Relaxed structures: P4132 Ta3Al2C(100) on P2/c InNbO4(11-1)

2 cells of Ta3Al2C(100) on 2 of InNbO4(11-1), with [010] along [101]; the film is strained by +0.1% and −4.2% in the plane and +1.8% along its normal. The learned potential PET-MAD placed the film on the substrate, for up to three pairs of terminations. DFT then relaxed up to 6 Å on each side of the interface, with the rest of the substrate held and the rest of the film rigid, and the same atoms of each slab alone.

The interface (28 Al, 14 C, 24 In, 24 Nb, 96 O and 42 Ta atoms), relaxed in r2SCAN+rVV10:
228
Lattice="7.0076 0 0 -0.4238 13.5831 0 0 0 44.8" pbc="T T F"
O 1.975 0.881 7.234
O 5.267 7.673 7.234
O 4.653 0.945 7.35
O 0.938 7.737 7.35
O 0.054 2.971 7.467
O 3.346 9.763 7.467
O 3.008 3.462 8.039
O 6.3 10.253 8.039
In 5.079 2.922 8.062
O 5.282 5.137 8.056
In 1.363 9.713 8.062
O 1.566 11.928 8.056
Nb 6.755 6.6 8.189
Nb 3.039 13.391 8.189
Nb 1.466 2.264 8.35
Nb 4.758 9.056 8.35
In 3.286 5.564 8.6
In 6.577 12.356 8.6
O 1.164 5.489 8.929
O 4.456 12.281 8.929
O 0.148 0.765 9.256
O 3.44 7.556 9.256
O 2.968 0.903 9.584
O 6.26 7.694 9.584
O 5.294 2.723 10.172
O 1.578 9.514 10.172
O 1.073 2.823 10.296
O 4.365 9.614 10.296
O 3.444 4.837 10.624
O -0.272 11.629 10.624
Nb 6.754 1.394 11.084
In 1.346 4.743 11.096
Nb 3.039 8.186 11.084
In 4.638 11.535 11.096
O 6.276 5.279 11.235
O 2.56 12.071 11.235
O 5.327 0.169 11.377
O 1.611 6.96 11.377
In 3.247 0.681 11.626
Nb 4.884 4.047 11.565
In 6.54 7.473 11.626
Nb 1.168 10.839 11.565
O 1.132 0.583 12.073
O 4.424 7.375 12.073
O 3.445 2.637 12.323
O -0.271 9.429 12.323
O 6.268 2.737 12.485
O 2.553 9.528 12.485
O 1.587 4.571 13.223
O 4.879 11.362 13.223
O 4.411 4.67 13.385
O 0.695 11.462 13.385
O 6.732 6.735 13.641
O 3.017 13.527 13.641
Nb 2.999 3.241 14.153
In 4.645 6.62 14.163
Nb 6.291 10.033 14.153
In 0.929 13.412 14.163
O 6.273 0.347 14.296
O 2.557 7.138 14.296
O 1.583 2.036 14.444
O 4.874 8.828 14.444
In 6.503 2.554 14.576
Nb 1.141 5.933 14.586
In 2.787 9.346 14.576
Nb 4.433 12.725 14.586
O 4.415 2.439 15.098
O 0.699 9.231 15.098
O 6.737 4.504 15.355
O 3.021 11.296 15.355
O 2.553 4.604 15.516
O 5.845 11.395 15.516
O 4.879 6.438 16.255
O 1.163 13.229 16.255
O 0.695 6.537 16.417
O 3.987 13.329 16.417
O 6.732 1.811 16.674
O 3.017 8.602 16.674
In 4.645 1.696 17.195
Nb 6.291 5.108 17.185
In 0.929 8.487 17.195
Nb 2.575 11.899 17.185
O 2.557 2.213 17.328
O 5.849 9.005 17.328
O 4.875 3.903 17.476
O 1.159 10.694 17.476
Nb 1.141 1.008 17.619
In 2.787 4.421 17.608
Nb 4.433 7.8 17.619
In 6.079 11.212 17.608
O 0.699 4.306 18.13
O 3.991 11.097 18.13
O 3.021 6.371 18.387
O 6.313 13.162 18.387
O 5.845 6.47 18.548
O 2.129 13.262 18.548
O 4.922 1.515 19.253
O 1.119 8.304 19.279
O 3.978 8.422 19.439
O 0.718 1.593 19.454
O 3.025 3.696 19.687
O 6.288 10.466 19.712
Nb 6.272 0.176 20.234
In 0.948 3.568 20.21
Nb 2.616 6.942 20.236
In 4.201 10.369 20.187
O 5.893 4.115 20.283
O 2.111 10.869 20.299
O 1.182 5.752 20.542
O 4.418 12.559 20.542
Nb 4.499 2.915 20.56
Nb 0.719 9.66 20.62
In 2.271 13.048 20.628
In 6.095 6.253 20.706
O 4.027 6.268 21.21
O 3.09 1.419 21.317
O 0.207 13.051 21.305
O 6.336 8.211 21.524
O 2.11 8.359 21.524
O 5.833 1.588 21.555
O 1.073 3.151 22.275
O 4.447 10.132 22.305
O 4.059 3.546 22.37
O 0.237 10.377 22.453
O 2.441 12.279 22.63
O 6.389 5.569 22.787
Nb 2.597 2.24 22.968
Nb 5.933 8.985 23.232
O 2.322 6.095 23.519
In 0.438 12.221 23.529
O 5.163 12.895 23.461
In 6.252 1.7 23.622
In 2.534 8.254 23.562
Nb 3.906 11.593 23.559
In 4.343 5.252 23.756
O 1.601 0.845 23.87
Nb 0.72 5.073 24.026
O 4.912 7.629 24.144
O 4.107 1.699 24.322
O 2.276 3.605 24.446
O 0.329 8.685 24.461
O 6.615 3.532 24.697
O 5.079 10.256 24.748
O 2.651 11.436 25.06
Al 1.263 0.78 25.649
C 0.02 6.073 25.595
C -0.18 12.488 25.663
Ta 3.503 2.806 25.862
Ta 3.306 9.599 25.913
Al 0.922 7.981 25.989
Ta 5.535 0.275 26.098
Ta 5.184 7.058 26.159
Ta 5.819 4.153 26.428
Ta 5.69 10.843 26.724
Al 3.073 12.126 26.763
Al 3.296 5.258 27.078
C 5.014 2.158 27.187
C 4.691 8.888 27.259
Ta 0.585 5.955 27.639
Ta 0.378 12.785 27.656
Al 1.428 10.212 27.843
Ta 3.116 0.977 27.909
Al 1.623 3.401 27.851
Ta 2.857 7.75 27.96
Ta 6.566 1.581 28.531
Ta 6.35 8.355 28.536
Al 4.812 12.673 28.692
Al 5.072 5.881 28.781
Ta 4.248 3.275 29.109
Ta 4.034 10.077 29.126
C 1.391 0.475 29.213
C 1.145 7.218 29.236
Al -0.103 4.154 29.62
Al -0.334 10.961 29.598
Ta 2.443 5.501 29.829
Ta 2.23 12.29 29.797
Ta 1.909 2.12 30.416
Ta 1.68 8.915 30.421
Al 4.517 0.776 30.54
Al 4.29 7.58 30.569
C 3.101 3.793 30.993
Ta 0 6.656 30.971
C 2.88 10.585 30.994
Ta -0.203 13.453 30.961
Al 6.227 2.48 31.413
Al 6.015 9.272 31.413
Ta 4.791 4.963 31.556
Ta 4.579 11.754 31.556
Ta 1.302 4.358 32.219
Ta 1.09 11.15 32.219
Al 2.793 0.04 32.374
Al 2.581 6.832 32.374
Ta 3.65 2.653 32.783
C 6.546 5.526 32.778
Ta 3.439 9.444 32.783
C 6.334 12.317 32.778
Al 0.975 1.745 33.185
Al 0.763 8.537 33.185
Ta 5.487 0.414 33.357
Ta 5.275 7.206 33.357
Ta 6.012 3.815 33.992
Ta 5.801 10.607 33.992
Al 3.42 5.149 34.173
Al 3.208 11.941 34.173
C 4.85 2.082 34.578
Ta 0.687 6.038 34.603
C 4.638 8.873 34.578
Ta 0.475 12.83 34.603
Al 1.67 3.453 35.016
Al 1.458 10.244 35.016
Ta 3.091 0.938 35.076
Ta 2.88 7.73 35.076
Ta 6.639 1.511 35.793
Ta 6.427 8.302 35.793
Al 5.121 5.885 36.047
Al 4.909 12.676 36.047
Ta 4.221 3.304 36.204
Ta 4.009 10.095 36.204
C 1.352 0.378 36.476
C 1.14 7.169 36.476
Al -0.05 4.029 36.887
Ta 2.416 5.536 36.869
Al -0.262 10.82 36.887
Ta 2.204 12.327 36.869
Ta 1.995 2.13 37.428
Ta 1.783 8.921 37.428
Al 4.455 0.951 37.69
Al 4.243 7.743 37.69

The strained slab of P4132 Ta3Al2C(100) alone (28 Al, 14 C and 42 Ta atoms), relaxed in r2SCAN+rVV10:
84
Lattice="7.0076 0 0 -0.4238 13.5831 0 0 0 25.6" pbc="T T F"
C 6.732 5.59 6.825
C 6.52 12.381 6.825
Ta 3.86 2.658 6.953
Ta 3.647 9.449 6.953
Al 1.276 1.597 7.063
Al 1.064 8.388 7.063
Ta 5.769 0.392 7.226
Ta 5.557 7.184 7.226
Ta 6.275 3.791 7.659
Ta 6.064 10.582 7.659
Al 3.641 5.146 7.988
Al 3.429 11.937 7.988
C 5.134 2.059 8.444
C 4.922 8.85 8.444
Ta 0.877 5.96 8.561
Ta 0.665 12.752 8.562
Al 1.945 3.358 8.896
Al 1.733 10.15 8.896
Ta 3.365 0.857 9.01
Ta 3.153 7.648 9.01
Ta 6.823 1.474 9.648
Ta 6.611 8.265 9.648
Al 5.339 5.789 9.831
Al 5.127 12.58 9.831
C 1.63 0.351 10.249
Ta 4.513 3.194 10.241
C 1.418 7.142 10.249
Ta 4.301 9.986 10.241
Al 0.17 4.087 10.626
Al -0.042 10.879 10.626
Ta 2.685 5.414 10.838
Ta 2.473 12.205 10.838
Ta 2.162 2.016 11.483
Ta 1.95 8.808 11.484
Al 4.759 0.691 11.631
Al 4.547 7.482 11.631
Ta 0.264 6.567 12.018
Ta 0.052 13.359 12.018
C 3.331 3.722 12.056
C 3.119 10.514 12.056
Al 6.484 2.399 12.469
Al 6.272 9.191 12.469
Ta 5.049 4.881 12.612
Ta 4.837 11.673 12.612
Ta 1.559 4.277 13.275
Ta 1.347 11.069 13.275
Al 2.838 6.75 13.43
Al 2.627 13.542 13.43
Ta 3.908 2.572 13.839
C 6.803 5.444 13.834
Ta 3.696 9.363 13.839
C 6.591 12.236 13.834
Al 1.233 1.664 14.241
Al 1.021 8.455 14.241
Ta 5.744 0.333 14.413
Ta 5.532 7.125 14.413
Ta 6.27 3.734 15.048
Ta 6.058 10.526 15.048
Al 3.677 5.068 15.229
Al 3.466 11.86 15.229
C 5.108 2 15.634
C 4.896 8.792 15.634
Ta 0.944 5.957 15.659
Ta 0.732 12.749 15.659
Ta 3.349 0.857 16.132
Al 1.927 3.371 16.072
Ta 3.137 7.649 16.132
Al 1.715 10.163 16.072
Ta 6.896 1.429 16.849
Ta 6.684 8.221 16.849
Al 5.379 5.803 17.102
Al 5.167 12.595 17.102
Ta 4.478 3.222 17.26
Ta 4.266 10.014 17.26
C 1.609 0.296 17.532
C 1.397 7.088 17.532
Al 0.208 3.948 17.943
Ta 2.673 5.454 17.924
Al -0.004 10.739 17.943
Ta 2.461 12.246 17.924
Ta 2.253 2.049 18.484
Ta 2.041 8.84 18.484
Al 4.712 0.87 18.746
Al 4.501 7.661 18.746

The interface (28 Al, 14 C, 24 In, 24 Nb, 96 O and 42 Ta atoms), relaxed in r2SCAN+rVV10:
228
Lattice="7.0076 0 0 -0.4238 13.5831 0 0 0 43.2" pbc="T T F"
O 1.975 0.881 6.702
O 5.267 7.673 6.702
O 4.653 0.945 6.818
O 0.938 7.737 6.818
O 0.054 2.971 6.935
O 3.346 9.763 6.935
In 5.079 2.922 7.529
O 3.008 3.462 7.507
O 5.282 5.137 7.524
In 1.363 9.713 7.529
O 6.3 10.253 7.507
O 1.566 11.928 7.524
Nb 6.755 6.6 7.657
Nb 3.039 13.391 7.657
Nb 1.466 2.264 7.817
Nb 4.758 9.056 7.817
In 3.286 5.564 8.068
In 6.577 12.356 8.068
O 1.164 5.489 8.397
O 4.456 12.281 8.397
O 0.148 0.765 8.724
O 3.44 7.556 8.724
O 2.968 0.903 9.052
O 6.26 7.694 9.052
O 5.294 2.723 9.64
O 1.578 9.514 9.64
O 1.073 2.823 9.764
O 4.365 9.614 9.764
O 3.444 4.837 10.092
O -0.272 11.629 10.092
Nb 6.754 1.394 10.552
In 1.346 4.743 10.564
Nb 3.039 8.186 10.552
In 4.638 11.535 10.564
O 6.276 5.279 10.703
O 2.56 12.071 10.703
O 5.327 0.169 10.845
O 1.611 6.96 10.845
Nb 4.884 4.047 11.033
Nb 1.168 10.839 11.033
In 3.247 0.681 11.094
In 6.54 7.473 11.094
O 1.132 0.583 11.541
O 4.424 7.375 11.541
O 3.445 2.637 11.791
O -0.271 9.429 11.791
O 6.268 2.737 11.952
O 2.553 9.528 11.952
O 1.587 4.571 12.691
O 4.879 11.362 12.691
O 4.411 4.67 12.853
O 0.695 11.462 12.853
O 6.732 6.735 13.109
O 3.017 13.527 13.109
Nb 2.999 3.241 13.621
In 4.645 6.62 13.631
Nb 6.291 10.033 13.621
In 0.929 13.412 13.631
O 6.273 0.347 13.764
O 2.557 7.138 13.764
O 1.583 2.036 13.912
O 4.874 8.828 13.912
In 6.503 2.554 14.044
In 2.787 9.346 14.044
Nb 1.141 5.933 14.054
Nb 4.433 12.725 14.054
O 4.415 2.439 14.566
O 0.699 9.231 14.566
O 6.737 4.504 14.823
O 3.021 11.296 14.823
O 2.553 4.604 14.984
O 5.845 11.395 14.984
O 4.879 6.438 15.723
O 1.163 13.229 15.723
O 0.695 6.537 15.885
O 3.987 13.329 15.885
O 6.732 1.811 16.141
O 3.017 8.602 16.141
In 4.645 1.696 16.663
Nb 6.291 5.108 16.653
In 0.929 8.487 16.663
Nb 2.575 11.899 16.653
O 2.557 2.213 16.796
O 5.849 9.005 16.796
O 4.875 3.903 16.944
O 1.159 10.694 16.944
Nb 1.141 1.008 17.086
In 2.787 4.421 17.076
Nb 4.433 7.8 17.086
In 6.079 11.212 17.076
O 0.699 4.306 17.598
O 3.991 11.097 17.598
O 3.021 6.371 17.855
O 6.313 13.162 17.855
O 5.845 6.47 18.016
O 2.129 13.262 18.016
O 4.937 1.53 18.735
O 1.1 8.244 18.744
O 0.689 1.618 18.917
O 4.002 8.383 18.928
O 3.058 3.713 19.169
O 6.27 10.465 19.174
In 0.957 3.579 19.616
Nb 2.619 6.939 19.719
In 4.204 10.338 19.718
O 2.119 10.852 19.739
Nb 6.342 0.184 19.75
O 5.892 4.123 19.831
O 4.494 12.553 19.938
Nb 4.514 2.875 20.047
O 1.173 5.749 20.064
In 6.086 6.322 20.11
Nb 0.703 9.654 20.052
In 2.413 13.041 20.092
O 2.969 1.499 20.713
O 4.007 6.144 20.682
O 0.359 13.025 20.699
O 6.292 8.204 21.009
O 2.155 8.363 20.953
O 5.815 1.537 21.085
O 1.076 3.312 21.711
O 4.466 10.132 21.812
O 4.063 3.491 21.936
O 0.414 10.198 21.923
O 2.675 12.302 22.118
O 6.301 5.775 22.297
Nb 2.597 2.212 22.46
O 5.566 12.78 22.662
Nb 5.593 8.736 22.796
In 0.582 12.154 22.796
In 4.317 5.392 22.904
O 2.186 5.986 22.949
Nb 0.726 4.776 22.996
In 1.795 8.717 22.971
O 4.006 7.753 23.073
Nb 4.147 11.662 23.177
O 3.825 0.997 23.255
In 5.903 1.264 23.379
O 1.355 1.111 23.575
O 5.506 10.316 24.03
O 2.544 3.423 24.103
O 6.653 3.459 24.106
O 2.85 10.321 24.146
O 5.964 7.821 24.538
Ta 2.871 0.132 24.855
Ta 2.734 6.814 24.877
Al 1.475 11.166 25.127
C 4.404 5.524 25.2
C 4.162 12.491 25.228
Al 1.718 4.425 25.391
Ta 0.694 1.773 25.545
Ta 0.555 8.452 25.571
Al 3.495 2.665 25.785
Al 3.216 9.39 25.752
Ta 5.88 4.166 25.936
Ta 5.61 11.039 25.914
Ta 5.161 7.349 26.414
Ta 5.359 0.621 26.473
Al 0.467 12.928 26.779
Al 0.714 6.139 26.866
C 6.426 2.404 27.147
C 6.223 9.196 27.068
Ta 3.459 5.222 27.245
Ta 3.212 12.045 27.209
Al 2.643 1.042 27.59
Al 2.469 7.817 27.612
Ta 1.007 10.317 27.712
Ta 1.202 3.505 27.774
Ta 4.533 9.709 28.314
Ta 4.746 2.905 28.383
Al 5.992 5.404 28.562
Al 5.784 12.203 28.557
Ta 0.055 1.21 28.947
Ta -0.14 8.014 28.908
C 2.742 10.844 28.941
C 2.948 4.049 28.974
Al 4.393 0.307 29.36
Al 4.202 7.106 29.358
Ta 1.471 12.56 29.534
Ta 1.681 5.767 29.552
Ta 2.422 2.367 30.211
Ta 2.205 9.168 30.197
Al 6.817 3.717 30.351
Al 6.606 10.509 30.351
Ta 4.094 4.607 30.747
Ta 3.882 11.399 30.747
C 1.243 0.683 30.769
C 1.031 7.475 30.769
Al 5.099 2.002 31.172
Al 4.887 8.793 31.172
Ta 6.316 6.312 31.316
Ta 6.105 13.104 31.316
Ta 3.026 0.125 31.952
Ta 2.814 6.917 31.952
Al 1.517 4.433 32.142
Al 1.305 11.225 32.142
C 4.619 5.762 32.532
C 4.407 12.553 32.532
Ta 0.661 1.824 32.565
Ta 0.449 8.616 32.565
Al 3.332 2.722 32.95
Al 3.12 9.513 32.95
Ta 5.841 4.039 33.123
Ta 5.629 10.831 33.123
Ta 5.31 0.692 33.742
Ta 5.098 7.484 33.742
Al 0.686 6.112 33.94
Al 0.474 12.903 33.94
Ta 3.421 5.252 34.254
Ta 3.209 12.043 34.254
C 6.435 2.445 34.407
C 6.223 9.237 34.407
Al 2.631 1.052 34.798
Al 2.419 7.843 34.798
Ta 1.261 3.512 34.885
Ta 1.049 10.303 34.885
Ta 4.546 2.994 35.555
Ta 4.334 9.786 35.555
Ta 0.06 1.151 35.893
Al 6.132 5.285 35.881
Ta -0.152 7.943 35.893
Al 5.92 12.077 35.881
C 2.947 4.185 36.143
C 2.735 10.977 36.143
Al 4.477 0.339 36.533
Al 4.265 7.131 36.533
Ta 1.819 5.766 36.562
Ta 1.607 12.558 36.562

The strained slab of P4132 Ta3Al2C(100) alone (28 Al, 14 C and 42 Ta atoms), relaxed in r2SCAN+rVV10:
84
Lattice="7.0076 0 0 -0.4238 13.5831 0 0 0 25.6" pbc="T T F"
Ta 3.06 0.044 6.979
Al 1.48 4.426 6.965
Ta 2.848 6.836 6.979
Al 1.268 11.218 6.965
C 4.466 5.745 7.378
C 4.254 12.537 7.378
Ta 0.765 1.875 7.678
Al 3.45 2.706 7.72
Ta 0.553 8.667 7.678
Al 3.238 9.497 7.72
Ta 5.822 4.291 8.026
Ta 5.61 11.082 8.026
Ta 5.388 0.657 8.612
Ta 5.176 7.448 8.612
Al 0.741 6.169 8.784
Al 0.529 12.96 8.784
C 6.436 2.468 9.161
C 6.224 9.259 9.16
Ta 3.418 5.273 9.251
Ta 3.206 12.064 9.251
Al 2.675 1.1 9.632
Al 2.463 7.891 9.632
Ta 1.203 3.588 9.814
Ta 0.991 10.38 9.814
Ta 4.77 2.975 10.413
Ta 4.558 9.767 10.413
Al 6.035 5.463 10.592
Al 5.823 12.254 10.592
Ta 0.087 1.272 10.986
C 2.967 4.094 11.004
Ta -0.124 8.064 10.986
C 2.755 10.885 11.004
Al 4.421 0.359 11.399
Al 4.209 7.15 11.399
Ta 1.705 5.822 11.595
Ta 1.493 12.614 11.595
Ta 2.433 2.424 12.257
Ta 2.221 9.215 12.257
Al 6.832 3.766 12.402
Al 6.621 10.557 12.402
C 1.258 0.732 12.82
Ta 4.109 4.656 12.797
C 1.046 7.524 12.82
Ta 3.897 11.447 12.797
Al 5.114 2.05 13.223
Al 4.902 8.842 13.223
Ta 6.332 6.361 13.367
Ta 6.12 13.153 13.367
Ta 3.041 0.174 14.003
Ta 2.829 6.966 14.003
Al 1.532 4.482 14.192
Al 1.32 11.273 14.192
Ta 0.676 1.873 14.615
C 4.634 5.811 14.582
Ta 0.464 8.665 14.615
C 4.422 12.602 14.582
Al 3.347 2.771 15
Al 3.135 9.562 15
Ta 5.856 4.088 15.174
Ta 5.644 10.879 15.174
Ta 5.325 0.741 15.793
Ta 5.113 7.532 15.793
Al 0.701 6.16 15.991
Al 0.489 12.952 15.991
Ta 3.436 5.3 16.305
Ta 3.224 12.092 16.305
C 6.45 2.494 16.457
C 6.238 9.286 16.457
Al 2.646 1.1 16.849
Al 2.434 7.892 16.849
Ta 1.276 3.561 16.936
Ta 1.064 10.352 16.936
Ta 4.561 3.043 17.606
Ta 4.349 9.835 17.606
Ta 0.075 1.2 17.944
Al 6.147 5.334 17.931
Ta -0.137 7.992 17.944
Al 5.935 12.126 17.931
C 2.962 4.234 18.193
C 2.75 11.025 18.193
Al 4.492 0.388 18.584
Ta 1.834 5.815 18.613
Al 4.28 7.179 18.584
Ta 1.622 12.607 18.613

The interface (28 Al, 14 C, 24 In, 24 Nb, 96 O and 42 Ta atoms), relaxed in r2SCAN+rVV10:
228
Lattice="7.0076 0 0 -0.4238 13.5831 0 0 0 43.2" pbc="T T F"
O 1.975 0.881 6.519
O 5.267 7.673 6.519
O 4.653 0.945 6.634
O 0.938 7.737 6.634
O 0.054 2.971 6.751
O 3.346 9.763 6.751
In 5.079 2.922 7.346
O 3.008 3.462 7.324
O 5.282 5.137 7.34
In 1.363 9.713 7.346
O 6.3 10.253 7.324
O 1.566 11.928 7.34
Nb 6.755 6.6 7.474
Nb 3.039 13.391 7.474
Nb 1.466 2.264 7.634
Nb 4.758 9.056 7.634
In 3.286 5.564 7.884
In 6.577 12.356 7.884
O 1.164 5.489 8.213
O 4.456 12.281 8.213
O 0.148 0.765 8.54
O 3.44 7.556 8.54
O 2.968 0.903 8.868
O 6.26 7.694 8.868
O 5.294 2.723 9.457
O 1.578 9.514 9.457
O 1.073 2.823 9.581
O 4.365 9.614 9.581
O 3.444 4.837 9.909
O -0.272 11.629 9.909
Nb 6.754 1.394 10.368
In 1.346 4.743 10.38
Nb 3.039 8.186 10.368
In 4.638 11.535 10.38
O 6.276 5.279 10.519
O 2.56 12.071 10.519
O 5.327 0.169 10.661
O 1.611 6.96 10.661
Nb 4.884 4.047 10.849
Nb 1.168 10.839 10.849
In 3.247 0.681 10.91
In 6.54 7.473 10.91
O 1.132 0.583 11.358
O 4.424 7.375 11.358
O 3.445 2.637 11.607
O -0.271 9.429 11.607
O 6.268 2.737 11.769
O 2.553 9.528 11.769
O 1.587 4.571 12.507
O 4.879 11.362 12.507
O 4.411 4.67 12.669
O 0.695 11.462 12.669
O 6.732 6.735 12.926
O 3.017 13.527 12.926
Nb 2.999 3.241 13.437
In 4.645 6.62 13.448
Nb 6.291 10.033 13.437
In 0.929 13.412 13.448
O 6.273 0.347 13.58
O 2.557 7.138 13.58
O 1.583 2.036 13.728
O 4.874 8.828 13.728
In 6.503 2.554 13.86
Nb 1.141 5.933 13.871
In 2.787 9.346 13.86
Nb 4.433 12.725 13.871
O 4.415 2.439 14.382
O 0.699 9.231 14.382
O 6.737 4.504 14.639
O 3.021 11.296 14.639
O 2.553 4.604 14.801
O 5.845 11.395 14.801
O 4.879 6.438 15.539
O 1.163 13.229 15.539
O 0.695 6.537 15.701
O 3.987 13.329 15.701
O 6.732 1.811 15.958
O 3.017 8.602 15.958
In 4.645 1.696 16.48
Nb 6.291 5.108 16.469
In 0.929 8.487 16.48
Nb 2.575 11.899 16.469
O 2.557 2.213 16.612
O 5.849 9.005 16.612
O 4.875 3.903 16.76
O 1.159 10.694 16.76
Nb 1.141 1.008 16.903
In 2.787 4.421 16.892
Nb 4.433 7.8 16.903
In 6.079 11.212 16.892
O 0.699 4.306 17.414
O 3.991 11.097 17.414
O 3.021 6.371 17.671
O 6.313 13.162 17.671
O 5.845 6.47 17.833
O 2.129 13.262 17.833
O 4.956 1.558 18.536
O 1.104 8.254 18.597
O 0.736 1.572 18.736
O 3.949 8.427 18.742
O 3.046 3.75 18.985
O 6.293 10.423 18.983
In 0.967 3.518 19.39
Nb 6.297 0.163 19.54
Nb 2.554 6.97 19.515
In 4.232 10.393 19.498
O 5.939 4.129 19.608
O 2.152 10.835 19.623
O 4.428 12.558 19.768
Nb 4.51 2.913 19.903
In 5.98 6.26 19.931
In 2.314 13.045 19.893
Nb 0.719 9.697 19.967
O 1.142 5.736 20.18
O 3.94 6.268 20.432
O 0.26 12.91 20.438
O 3.069 1.454 20.509
O 6.193 8.183 20.783
O 5.865 1.549 20.85
O 2.025 8.307 20.929
O 1.186 3.302 21.473
O 4.164 3.456 21.712
O 0.195 10.309 21.705
O 4.492 10.34 21.662
O 2.669 12.451 21.93
O 6.231 5.718 22.106
Nb 2.645 1.95 22.312
Nb 0.88 4.93 22.376
Nb 5.679 8.955 22.42
O 1.228 0.838 22.663
In 0.544 12.222 22.844
O 5.472 12.894 22.779
In 6.173 1.551 23.038
In 2.04 8.161 23.016
Nb 4.007 11.775 22.993
O 2.24 5.997 23.18
O 4.266 8.026 23.201
O 3.891 1.126 23.444
In 4.811 4.823 23.506
O 2.565 3.357 23.713
O 0.025 8.553 23.725
O 2.594 10.17 23.663
O 0.454 4.385 24.146
O 5.17 10.435 24.304
Al 2.224 4.834 24.861
Al 1.983 11.416 24.964
Ta 3.61 2.272 25.195
Ta 3.631 9.119 25.177
Ta 6.883 2.889 25.643
Ta -0.279 9.545 25.634
Al 5.68 0.399 25.931
Al 5.395 7.156 25.943
C 1.731 1.75 26.11
C 1.58 8.514 26.094
Ta 4.544 11.376 26.303
Ta 4.689 4.565 26.39
Al 0.146 12.26 26.639
Al 0.335 5.494 26.707
Ta 2.978 0.067 26.846
Ta 2.782 6.898 26.843
Ta 2.281 3.435 27.508
Ta 2.136 10.221 27.463
Al 4.907 2.084 27.668
Al 4.73 8.892 27.697
Ta 0.612 1.205 27.982
Ta 0.411 8.007 27.963
C 3.278 11.912 28.043
C 3.446 5.132 28.058
Al 6.622 3.801 28.477
Al 6.454 10.608 28.464
Ta 5.179 6.295 28.673
Ta 4.974 13.073 28.663
Ta 1.702 5.7 29.281
Ta 1.495 12.483 29.268
Al 3.18 1.367 29.431
Al 2.98 8.164 29.431
C 0.154 0.065 29.821
C -0.057 6.872 29.82
Ta 4.047 3.971 29.869
Ta 3.845 10.761 29.873
Al 1.368 3.065 30.239
Al 1.171 9.859 30.233
Ta 5.881 1.738 30.437
Ta 5.682 8.54 30.431
Ta 6.409 5.148 31.079
Ta 6.197 11.94 31.079
Al 3.809 6.48 31.242
Al 3.597 13.271 31.242
Ta 1.296 0.578 31.637
Ta 1.085 7.37 31.637
C 5.242 3.446 31.66
C 5.03 10.237 31.66
Al 2.095 4.76 32.044
Al 1.883 11.552 32.044
Ta 3.514 2.289 32.2
Ta 3.302 9.08 32.2
Ta 0.017 2.89 32.864
Ta -0.195 9.681 32.864
Al 5.724 0.412 33.04
Al 5.512 7.204 33.04
C 1.796 1.728 33.437
Ta 4.689 4.611 33.435
C 1.584 8.52 33.437
Ta 4.477 11.403 33.435
Al 0.326 5.474 33.802
Al 0.115 12.265 33.802
Ta 3.034 0.014 33.983
Ta 2.822 6.806 33.983
Ta 2.29 3.446 34.657
Ta 2.078 10.238 34.657
Al 4.944 2.125 34.803
Al 4.732 8.917 34.803
Ta 0.629 1.102 35.158
C 3.493 5.127 35.174
Ta 0.417 7.894 35.158
C 3.281 11.918 35.174
Al 6.769 3.857 35.815
Al 6.557 10.649 35.815
Ta 5.06 6.377 35.894
Ta 4.848 13.168 35.894
Ta 1.933 5.764 36.499
Ta 1.721 12.556 36.499
Al 3.083 1.487 36.613
C -0.015 6.303 36.572
Al 2.871 8.279 36.613
C -0.226 13.094 36.572
Ta 4.206 3.954 36.737
Ta 3.994 10.745 36.737

The strained slab of P4132 Ta3Al2C(100) alone (28 Al, 14 C and 42 Ta atoms), relaxed in r2SCAN+rVV10:
84
Lattice="7.0076 0 0 -0.4238 13.5831 0 0 0 25.6" pbc="T T F"
Al 2.252 4.742 6.893
Al 2.04 11.533 6.893
Ta 3.506 2.406 7.163
Ta 3.294 9.198 7.163
Al 5.567 0.478 7.73
Ta 0.03 2.898 7.685
Al 5.355 7.27 7.73
Ta -0.182 9.689 7.685
C 1.725 1.695 8.062
C 1.513 8.487 8.062
Ta 4.679 4.581 8.374
Ta 4.467 11.373 8.374
Al 0.314 5.534 8.515
Al 0.102 12.326 8.515
Ta 2.983 0.091 8.809
Ta 2.771 6.883 8.809
Ta 2.299 3.401 9.501
Ta 2.087 10.193 9.501
Al 4.901 2.107 9.583
Al 4.69 8.898 9.583
Ta 0.597 1.217 9.941
Ta 0.385 8.008 9.941
C 3.425 5.139 10.02
C 3.213 11.931 10.02
Al 6.621 3.835 10.409
Al 6.41 10.626 10.409
Ta 5.16 6.325 10.583
Ta 4.948 13.117 10.583
Ta 1.687 5.701 11.24
Ta 1.475 12.493 11.24
Al 3.174 1.381 11.385
Al 2.962 8.173 11.385
C 0.128 0.071 11.771
Ta 4.042 3.986 11.814
C -0.084 6.863 11.771
Ta 3.83 10.778 11.814
Al 1.35 3.069 12.2
Al 1.139 9.861 12.2
Ta 5.87 1.75 12.382
Ta 5.658 8.542 12.382
Ta 6.391 5.153 13.028
Ta 6.179 11.944 13.028
Al 3.791 6.484 13.191
Al 3.579 13.276 13.191
Ta 1.279 0.583 13.586
C 5.224 3.451 13.609
Ta 1.067 7.374 13.586
C 5.012 10.242 13.609
Al 2.077 4.765 13.993
Al 1.865 11.556 13.993
Ta 3.496 2.293 14.149
Ta 3.284 9.085 14.149
Ta 0 2.895 14.814
Ta -0.212 9.686 14.814
Al 5.706 0.417 14.989
Al 5.494 7.208 14.989
C 1.778 1.733 15.387
Ta 4.671 4.616 15.385
C 1.566 8.525 15.387
Ta 4.459 11.407 15.385
Al 0.309 5.478 15.751
Al 0.097 12.27 15.751
Ta 3.017 0.019 15.932
Ta 2.805 6.81 15.932
Ta 2.272 3.451 16.606
Ta 2.061 10.242 16.606
Al 4.926 2.13 16.753
Al 4.715 8.922 16.753
Ta 0.612 1.107 17.108
C 3.475 5.131 17.123
Ta 0.4 7.899 17.108
C 3.263 11.923 17.123
Al 6.752 3.862 17.764
Ta 5.042 6.381 17.844
Al 6.54 10.653 17.764
Ta 4.83 13.173 17.844
Ta 1.916 5.769 18.448
Ta 1.704 12.561 18.448
C -0.032 6.307 18.521
C -0.244 13.099 18.521
Al 3.065 1.492 18.562
Al 2.853 8.284 18.562
Ta 4.188 3.958 18.686
Ta 3.976 10.75 18.686
